Relaxed structures: bilayer Nb3SBr7

The layers stand free in vacuum.

One layer alone (7 Br, 3 Nb and 1 S atoms), relaxed in r2SCAN+rVV10:
11
Lattice="7.11 0 0 -3.555 6.1575 0 0 0 25.92" pbc="T T F"
S 0 0 14.422
Br -1.754 3.092 14.723
Br 1.754 3.092 14.723
Br 0 6.13 14.723
Nb 1.438 0.83 16.149
Nb 5.672 0.83 16.149
Nb 3.555 4.497 16.149
Br 3.555 2.052 17.562
Br 0 2.078 17.861
Br -1.756 5.119 17.861
Br 1.756 5.119 17.861
